Relaxed crystal structures

Sr3Nb2O7 (I4/mmm), relaxed in r2SCAN:
{"group": "I4/mmm", "cell": {"a": 4.022, "c": 20.754}, "sites": [["Sr", "2a", 0, 0, 0], ["Sr", "4e", 0, 0, 0.1862], ["Nb", "4e", 0, 0, 0.4024], ["O", "2b", 0, 0, 0.5], ["O", "4e", 0, 0, 0.3027], ["O", "8g", 0, 0.5, 0.0969]]}

Ca2UO5 (P21/c), relaxed in r2SCAN:
{"group": "P2_1/c", "cell": {"a": 7.895, "b": 5.453, "c": 11.4, "beta": 108.18}, "sites": [["Ca", "4e", 0.1531, 0.007, 0.3617], ["Ca", "4e", 0.3465, 0.5594, 0.182], ["U", "2a", 0, 0, 0], ["U", "2b", 0.5, 0, 0], ["O", "4e", 0.0531, 0.6715, 0.6733], ["O", "4e", 0.1174, 0.1929, 0.5706], ["O", "4e", 0.2497, 0.6836, 0.5032], ["O", "4e", 0.3788, 0.219, 0.8561], ["O", "4e", 0.4826, 0.7445, 0.8679]]}

Ca2UO5 (P21/c), relaxed in HSEsol:
{"group": "P2_1/c", "cell": {"a": 7.848, "b": 5.387, "c": 11.312, "beta": 108.5}, "sites": [["Ca", "4e", 0.1528, 0.0068, 0.3608], ["Ca", "4e", 0.3452, 0.5613, 0.182], ["U", "2a", 0, 0, 0], ["U", "2b", 0.5, 0, 0], ["O", "4e", 0.055, 0.6744, 0.6729], ["O", "4e", 0.116, 0.1963, 0.5715], ["O", "4e", 0.2494, 0.6834, 0.5024], ["O", "4e", 0.3783, 0.2177, 0.8565], ["O", "4e", 0.4864, 0.7459, 0.8692]]}
